Relaxed crystal structures

RbBi3S5 (Pnma), relaxed in r2SCAN+rVV10:
{"group": "Pnma", "cell": {"a": 11.758, "b": 4.063, "c": 21.107}, "sites": [["Rb", "4c", 0.0036, 0.25, 0.1083], ["Bi", "4c", 0.1317, 0.25, 0.6434], ["Bi", "4c", 0.1492, 0.25, 0.307], ["Bi", "4c", 0.324, 0.25, 0.9739], ["S", "4c", 0.0148, 0.25, 0.4191], ["S", "4c", 0.2151, 0.25, 0.8663], ["S", "4c", 0.2418, 0.25, 0.1875], ["S", "4c", 0.2996, 0.25, 0.5257], ["S", "4c", 0.4902, 0.25, 0.759]]}

Rb3S2F (P4/mmm), relaxed in r2SCAN+rVV10:
{"group": "P4/mmm", "cell": {"a": 5.299, "c": 6.188}, "sites": [["F", "1a", 0, 0, 0], ["Rb", "1b", 0, 0, 0.5], ["Rb", "2f", 0, 0.5, 0], ["S", "2h", 0.5, 0.5, 0.3292]]}

Rb3S2F (R-3c), relaxed in r2SCAN+rVV10:
{"group": "R-3c", "cell": {"a": 7.586, "c": 20.486}, "sites": [["F", "6b", 0, 0, 0], ["Rb", "18e", 0.4134, 0, 0.25], ["S", "12c", 0, 0, 0.1986]]}

Rb3S2F (P63/m), relaxed in r2SCAN+rVV10:
{"group": "P6_3/m", "cell": {"a": 7.713, "c": 6.705}, "sites": [["F", "2b", 0, 0, 0], ["Rb", "6h", 0.3138, 0.2525, 0.25], ["S", "4f", "1/3", "2/3", 0.0919]]}

RbNaS2 (P-62m), relaxed in r2SCAN+rVV10:
{"group": "P-62m", "cell": {"a": 8.085, "c": 6.068}, "sites": [["Na", "3f", 0.3146, 0, 0], ["Rb", "3g", 0.6288, 0, 0.5], ["S", "2e", 0, 0, 0.3217], ["S", "4h", "1/3", "2/3", 0.1742]]}

Rb5S3F (P4/ncc), relaxed in r2SCAN+rVV10:
{"group": "P4/ncc", "origin": 2, "cell": {"a": 8.095, "c": 16.345}, "sites": [["Rb", "4c", 0.25, 0.25, 0.2791], ["Rb", "16g", 0.4427, 0.9182, 0.4041], ["S", "4c", 0.25, 0.25, 0.4835], ["S", "8f", 0.157, 0.843, 0.25], ["F", "4b", 0.75, 0.25, 0]]}

RbKS2 (P-62m), relaxed in r2SCAN+rVV10:
{"group": "P-62m", "cell": {"a": 8.744, "c": 5.802}, "sites": [["Rb", "3f", 0.3074, 0, 0], ["K", "3g", 0.6455, 0, 0.5], ["S", "2e", 0, 0, 0.318], ["S", "4h", "1/3", "2/3", 0.185]]}

Rb6S5F2 (P1), relaxed in r2SCAN+rVV10:
{"group": "P1", "cell": {"a": 7.481, "b": 7.911, "c": 7.065, "alpha": 96.63, "beta": 90.96, "gamma": 117.63}, "sites": [["F", "1a", 0, 0, 0], ["F", "1a", 0.0059, 0.0077, 0.5052], ["Rb", "1a", 0.3234, 0.1953, 0.271], ["Rb", "1a", 0.8042, 0.1251, 0.2675], ["Rb", "1a", 0.9227, 0.703, 0.2259], ["Rb", "1a", 0.6864, 0.7624, 0.7194], ["Rb", "1a", 0.2554, 0.947, 0.728], ["Rb", "1a", 0.0982, 0.3266, 0.8206], ["S", "1a", 0.6905, 0.331, 0.6236], ["S", "1a", 0.608, 0.367, 0.905], ["S", "1a", 0.4434, 0.6499, 0.2626], ["S", "1a", 0.3729, 0.7846, 0.0621], ["S", "1a", 0.2125, 0.5535, 0.4452]]}

Rb3SeS2 (P321), relaxed in r2SCAN+rVV10:
{"group": "P321", "cell": {"a": 8.985, "c": 6.052}, "sites": [["Rb", "3e", 0.302, 0, 0], ["Rb", "3f", 0.6472, 0, 0.5], ["S", "2c", 0, 0, 0.3246], ["Se", "2d", "1/3", "2/3", 0.1863], ["S", "2d", "1/3", "2/3", 0.8095]]}

Rb3VS4 (I-43m), relaxed in r2SCAN+rVV10:
{"group": "I-43m", "cell": {"a": 7.868}, "sites": [["V", "2a", 0, 0, 0], ["Rb", "6b", 0, 0.5, 0.5], ["S", "8c", 0.1585, 0.1585, 0.1585]]}

Rb5S4F (I4/mcm), relaxed in r2SCAN+rVV10:
{"group": "I4/mcm", "cell": {"a": 8.556, "c": 16.898}, "sites": [["Rb", "4c", 0, 0, 0], ["Rb", "16l", 0.1633, 0.6633, 0.1485], ["S", "8f", 0, 0, 0.1876], ["S", "8h", 0.4114, 0.9114, 0], ["F", "4b", 0, 0.5, 0.25]]}

Rb3SeS2 (Immm), relaxed in r2SCAN+rVV10:
{"group": "Immm", "cell": {"a": 15.008, "b": 8.797, "c": 6.884}, "sites": [["Rb", "4g", 0, 0.2891, 0], ["Rb", "8n", 0.3296, 0.2705, 0], ["Se", "4i", 0, 0, 0.3261], ["S", "8m", 0.3314, 0, 0.3457]]}

Rb4SeS3 (Cmmm), relaxed in r2SCAN+rVV10:
{"group": "Cmmm", "cell": {"a": 17.469, "b": 13.779, "c": 4.989}, "sites": [["Rb", "8p", 0.1402, 0.2558, 0], ["Rb", "4h", 0.1171, 0, 0.5], ["Rb", "4h", 0.3881, 0, 0.5], ["Se", "4i", 0, 0.0868, 0], ["S", "4i", 0, 0.4229, 0], ["S", "8q", 0.2492, 0.1729, 0.5]]}

Rb3SeS2 (Pbam), relaxed in r2SCAN+rVV10:
{"group": "Pbam", "cell": {"a": 10.158, "b": 5.411, "c": 13.01}, "sites": [["Rb", "8i", 0.1389, 0.6669, 0.1743], ["Rb", "4h", 0.1402, 0.6648, 0.5], ["Se", "4g", 0.0959, 0.1338, 0], ["S", "8i", 0.084, 0.1197, 0.3372]]}
